Relaxed structures: R-3 ZnGeO3(0001) on P-3m1 CaZn2As2(0001)

3 cells of ZnGeO3(0001) on 4 of CaZn2As2(0001), with [01-10] along [11-20]; the film is strained by −3.9% and −3.9% in the plane and +3.1% along its normal. The learned potential PET-MAD placed the film on the substrate, for up to three pairs of terminations. DFT then relaxed up to 6 Å on each side of the interface, with the rest of the substrate held and the rest of the film rigid, and the same atoms of each slab alone.

The interface (32 As, 16 Ca, 24 Ge, 72 O and 56 Zn atoms), relaxed in r2SCAN+rVV10:
200
Lattice="8.2672 0 0 -4.1336 7.1596 0 0 0 60.48" pbc="T T F"
Zn 2.067 1.195 7.826
Zn 6.2 1.195 7.826
Zn 0 4.774 7.826
Zn 4.134 4.774 7.826
As -0.003 2.387 8.199
As 4.131 2.387 8.199
As -2.07 5.967 8.199
As 2.064 5.967 8.199
Ca 0.002 0.005 10.139
Ca 4.136 0.005 10.139
Ca -2.064 3.585 10.139
Ca 2.069 3.585 10.139
As 2.067 1.193 11.94
As 6.2 1.193 11.94
As 0 4.773 11.94
As 4.133 4.773 11.94
Zn 0 2.386 12.707
Zn 4.134 2.386 12.707
Zn -2.067 5.966 12.707
Zn 2.067 5.966 12.707
Zn 2.067 1.193 14.522
Zn 6.2 1.193 14.522
Zn 0 4.773 14.522
Zn 4.134 4.773 14.522
As 0 2.386 15.294
As 4.134 2.386 15.294
As -2.067 5.966 15.294
As 2.067 5.966 15.294
Ca 0 0 17.096
Ca 4.134 0 17.096
Ca -2.067 3.58 17.096
Ca 2.067 3.58 17.096
As 2.067 1.193 18.898
As 6.2 1.193 18.898
As 0 4.773 18.898
As 4.134 4.773 18.898
Zn 0 2.386 19.67
Zn 4.134 2.386 19.67
Zn -2.067 5.966 19.67
Zn 2.067 5.966 19.67
Zn 2.067 1.193 21.484
Zn 6.2 1.193 21.484
Zn 0 4.773 21.484
Zn 4.134 4.773 21.484
As 0 2.386 22.257
As 4.134 2.386 22.257
As -2.067 5.966 22.257
As 2.067 5.966 22.257
Ca 0 0 24.059
Ca 4.134 0 24.059
Ca -2.067 3.58 24.059
Ca 2.067 3.58 24.059
As 2.067 1.193 25.861
As 6.2 1.193 25.861
As 0 4.773 25.861
As 4.134 4.773 25.861
Zn 0 2.386 26.633
Zn 4.134 2.386 26.633
Zn -2.067 5.966 26.633
Zn 2.067 5.966 26.633
Zn 2.067 1.193 28.447
Zn 6.2 1.193 28.447
Zn 0 4.773 28.447
Zn 4.134 4.773 28.447
As 0.002 2.383 29.213
As 4.142 2.377 29.212
As -2.059 5.974 29.214
As 2.062 5.964 29.212
Ca -2.072 3.615 30.983
Ca 2.092 3.564 30.983
Ca 4.107 7.141 30.992
Ca 4.136 0.001 31.07
As 4.117 4.767 32.745
As 2.027 1.064 32.874
As 6.098 1.307 32.875
As 0.126 4.809 32.871
Zn 0 2.391 33.075
Zn 3.264 2.83 33.945
Zn -2.032 4.998 33.933
Zn 2.883 6.501 33.939
Zn 1.415 0.216 35.064
Zn 5.67 2.253 35.065
Zn 1.168 4.71 35.061
O 4.013 3.187 35.817
O -2.704 5.473 35.812
O 2.809 5.675 35.813
O -0.179 0.851 35.939
O 1.418 3.014 35.941
O -1.251 3.314 35.94
O 5.524 0.635 36.048
O 2.886 0.901 36.05
O -0.159 5.644 36.047
Ge 4.128 4.779 36.781
Ge -0.004 2.393 36.929
Ge 4.129 0.006 37.009
Ge 6.868 0.012 37.114
Ge 2.754 2.377 37.116
Ge -1.369 4.79 37.113
O 2.923 3.971 37.993
O 5.433 4.141 37.991
O 4.031 6.228 37.99
O 7.061 1.551 38.118
O 1.325 1.775 38.12
O -0.134 3.853 38.119
O 4.012 1.503 38.161
O -1.245 6.317 38.159
O 1.35 6.518 38.16
Zn 1.345 0.013 38.974
Zn 5.526 2.414 38.974
Zn 1.38 4.752 38.974
Zn 4.128 0.006 39.818
Zn -0.006 2.393 39.79
Zn 4.127 4.779 39.753
O 0.051 0.642 40.666
O 2.582 0.831 40.665
O 5.615 0.933 40.665
O 4.185 3.029 40.666
O -1.552 3.218 40.665
O 1.481 3.319 40.665
O 0.051 5.415 40.666
O 2.582 5.604 40.665
O -2.652 5.706 40.665
Ge 6.883 0.007 41.611
Ge 2.749 2.393 41.611
Ge -1.384 4.78 41.611
Ge 1.372 0.006 41.883
Ge 5.505 2.393 41.883
Ge 1.372 4.779 41.883
O 6.772 1.466 42.83
O 1.539 1.568 42.828
O 4.069 1.758 42.829
O 2.639 3.853 42.83
O 5.673 3.954 42.828
O -0.065 4.144 42.829
O -1.495 6.239 42.83
O 1.539 6.341 42.828
O 4.069 6.531 42.829
Zn 4.127 0.006 43.717
Zn -0.007 2.393 43.717
Zn 4.127 4.779 43.717
Zn 6.883 0.006 44.516
Zn 2.75 2.393 44.516
Zn -1.384 4.779 44.516
O 2.807 0.642 45.403
O 5.338 0.831 45.402
O 0.104 0.933 45.402
O -1.327 3.029 45.403
O 1.204 3.218 45.402
O 4.237 3.319 45.402
O 2.807 5.415 45.403
O -2.929 5.604 45.402
O 0.104 5.706 45.402
Ge 1.371 0.007 46.349
Ge 5.505 2.393 46.349
Ge 1.371 4.78 46.349
Ge 4.127 0.006 46.62
Ge -0.006 2.393 46.62
Ge 4.127 4.779 46.62
O 1.261 1.466 47.567
O 4.295 1.568 47.565
O 6.824 1.758 47.566
O 5.395 3.853 47.567
O 0.161 3.954 47.565
O 2.691 4.144 47.566
O 1.261 6.239 47.567
O 4.295 6.341 47.565
O -1.443 6.531 47.566
Zn 6.883 0.006 48.468
Zn 2.749 2.393 48.468
Zn -1.385 4.779 48.468
Zn 1.372 0.007 49.228
Zn 5.505 2.393 49.228
Zn 1.372 4.78 49.228
O 5.545 0.66 50.155
O -0.15 0.837 50.155
O 2.851 0.909 50.155
O 1.411 3.047 50.155
O 3.984 3.224 50.155
O -1.283 3.296 50.155
O -2.723 5.433 50.155
O -0.15 5.611 50.155
O 2.851 5.682 50.155
Ge 4.126 0.007 51.171
Ge -0.007 2.393 51.171
Ge 4.126 4.78 51.171
Ge 6.882 0.006 51.32
Ge 2.748 2.393 51.32
Ge -1.385 4.78 51.32
O 3.954 1.468 52.324
O 7.08 1.513 52.322
O 1.345 1.81 52.322
O -0.18 3.855 52.324
O 2.946 3.9 52.322
O 5.478 4.197 52.322
O 3.954 6.241 52.324
O -1.188 6.286 52.322
O 1.345 6.583 52.322
Zn 1.37 0.006 52.703
Zn 5.503 2.393 52.703
Zn 1.37 4.779 52.703

The strained slab of R-3 ZnGeO3(0001) alone (24 Ge, 72 O and 24 Zn atoms), relaxed in r2SCAN+rVV10:
120
Lattice="8.2672 0 0 -4.1336 7.1596 0 0 0 30.24" pbc="T T F"
Zn 1.372 0.007 6.533
Zn 5.505 2.393 6.533
Zn 1.372 4.78 6.533
O 5.531 0.588 6.914
O -0.204 0.886 6.912
O 2.921 0.931 6.914
O 1.398 2.975 6.913
O -1.212 3.317 6.913
O 3.929 3.273 6.912
O -2.736 5.361 6.914
O -0.204 5.659 6.912
O 2.921 5.703 6.914
Ge 4.128 0.006 7.916
Ge -0.006 2.393 7.916
Ge 4.128 4.779 7.916
Ge 6.883 0.006 8.065
Ge 2.75 2.393 8.065
Ge -1.384 4.779 8.065
O 4.026 1.492 9.081
O 7.027 1.562 9.082
O 1.331 1.738 9.081
O -0.109 3.878 9.081
O 2.894 3.949 9.082
O 5.465 4.125 9.081
O -1.24 6.335 9.081
O 4.026 6.265 9.081
O 1.331 6.511 9.081
Zn 1.373 0.006 10.008
Zn 5.506 2.392 10.008
Zn 1.372 4.779 10.008
Zn 4.128 0.006 10.767
Zn -0.006 2.392 10.767
Zn 4.128 4.779 10.767
O 0.051 0.641 11.67
O 2.582 0.83 11.67
O 5.615 0.932 11.669
O 4.185 3.028 11.67
O -1.552 3.217 11.67
O 1.481 3.318 11.669
O 0.051 5.414 11.67
O 2.582 5.603 11.67
O -2.652 5.705 11.669
Ge 6.883 0.006 12.616
Ge 2.749 2.392 12.616
Ge -1.385 4.779 12.616
Ge 1.371 0.005 12.888
Ge 5.505 2.392 12.888
Ge 1.371 4.778 12.888
O 6.772 1.465 13.834
O 1.539 1.567 13.833
O 4.069 1.757 13.833
O 2.639 3.852 13.834
O 5.672 3.953 13.833
O -0.065 4.143 13.833
O -1.495 6.238 13.834
O 1.539 6.34 13.833
O 4.069 6.53 13.833
Zn 4.127 0.005 14.721
Zn -0.007 2.392 14.721
Zn 4.127 4.779 14.721
Zn 6.883 0.005 15.521
Zn 2.75 2.392 15.521
Zn -1.384 4.779 15.521
O 2.807 0.641 16.407
O 5.337 0.83 16.407
O 0.103 0.932 16.406
O -1.327 3.028 16.407
O 1.204 3.217 16.407
O 4.237 3.318 16.406
O 2.807 5.414 16.407
O -2.93 5.603 16.407
O 0.103 5.705 16.406
Ge 1.371 0.006 17.353
Ge 5.505 2.392 17.353
Ge 1.371 4.779 17.353
Ge 4.127 0.005 17.625
Ge -0.007 2.392 17.625
Ge 4.127 4.778 17.625
O 1.261 1.465 18.571
O 4.295 1.567 18.57
O 6.824 1.757 18.57
O 5.394 3.852 18.571
O 0.161 3.953 18.57
O 2.691 4.143 18.57
O 1.261 6.238 18.571
O 4.295 6.34 18.57
O -1.443 6.53 18.57
Zn 6.882 0.006 19.472
Zn 2.749 2.392 19.472
Zn -1.385 4.779 19.472
Zn 1.371 0.006 20.232
Zn 5.505 2.392 20.232
Zn 1.371 4.779 20.232
O 5.544 0.66 21.159
O -0.15 0.837 21.159
O 2.851 0.908 21.159
O 1.411 3.046 21.159
O 3.983 3.223 21.159
O -1.283 3.295 21.159
O -2.723 5.433 21.159
O -0.15 5.61 21.159
O 2.851 5.681 21.159
Ge 4.126 0.006 22.175
Ge -0.007 2.392 22.175
Ge 4.126 4.779 22.175
Ge 6.882 0.006 22.324
Ge 2.748 2.392 22.324
Ge -1.385 4.779 22.324
O 3.954 1.467 23.328
O 7.079 1.513 23.326
O 1.345 1.809 23.327
O -0.18 3.854 23.328
O 2.946 3.899 23.326
O 5.478 4.196 23.327
O 3.954 6.24 23.328
O -1.188 6.286 23.326
O 1.345 6.582 23.327
Zn 1.37 0.006 23.707
Zn 5.503 2.392 23.707
Zn 1.369 4.779 23.707
